Relaxed structures: Fm-3m BaF2(111) on P-3m1 BaMg2P2(0001)

1 cell of BaF2(111) on 1 of BaMg2P2(0001), with [1-10] along [11-20]; the film is strained by −0.1% and −0.1% in the plane and +0.1% along its normal. The learned potential PET-MAD placed the film on the substrate, for up to three pairs of terminations. DFT then relaxed up to 6 Å on each side of the interface, with the rest of the substrate held and the rest of the film rigid, and the same atoms of each slab alone.

The interface (9 Ba, 12 F, 6 Mg and 6 P atoms), relaxed in r2SCAN+rVV10:
33
Lattice="4.35 0 0 -2.175 3.7672 0 0 0 56" pbc="T T F"
Mg 2.169 1.257 6.942
P -0.004 2.511 7.493
Ba 0.001 0.003 9.675
P 2.175 1.256 11.76
Mg 0 2.511 12.518
Mg 2.175 1.256 14.376
P 0 2.511 15.135
Ba 0 0 17.236
P 2.175 1.256 19.338
Mg 0 2.511 20.097
Mg 2.175 1.256 21.954
P 0 2.511 22.713
Ba 4.348 0 24.816
P 2.169 1.257 26.958
Mg -0.006 2.513 27.587
F -0.007 2.513 29.562
Ba 2.167 1.257 30.407
F 4.342 0.001 31.303
F 2.166 1.257 33.089
Ba 4.34 0.001 33.982
F -0.01 2.513 34.875
F 4.34 0.001 36.654
Ba -0.01 2.513 37.544
F 2.165 1.257 38.434
F -0.01 2.513 40.213
Ba 2.165 1.257 41.103
F 4.34 0.001 41.992
F 2.165 1.257 43.772
Ba 4.336 0.001 44.673
F -0.009 2.514 45.583
F 2.164 3.765 47.319
Ba -0.013 2.507 48.228
F 2.166 1.255 49.055

The strained slab of Fm-3m BaF2(111) alone (6 Ba and 12 F atoms), relaxed in r2SCAN+rVV10:
18
Lattice="4.35 0 0 -2.175 3.7672 0 0 0 33.6" pbc="T T F"
F -0.017 2.515 7.069
Ba 2.154 1.255 7.896
F 4.333 0.003 8.805
F 2.159 1.257 10.539
Ba 4.332 0.002 11.45
F -0.012 2.512 12.351
F 4.338 0.001 14.13
Ba -0.012 2.512 15.02
F 2.163 1.256 15.91
F -0.012 2.512 17.689
Ba 2.163 1.256 18.579
F 4.338 0.001 19.469
F 2.163 1.256 21.248
Ba 4.333 0 22.149
F -0.012 2.514 23.06
F 2.162 3.764 24.796
Ba -0.015 2.507 25.704
F 2.163 1.254 26.531
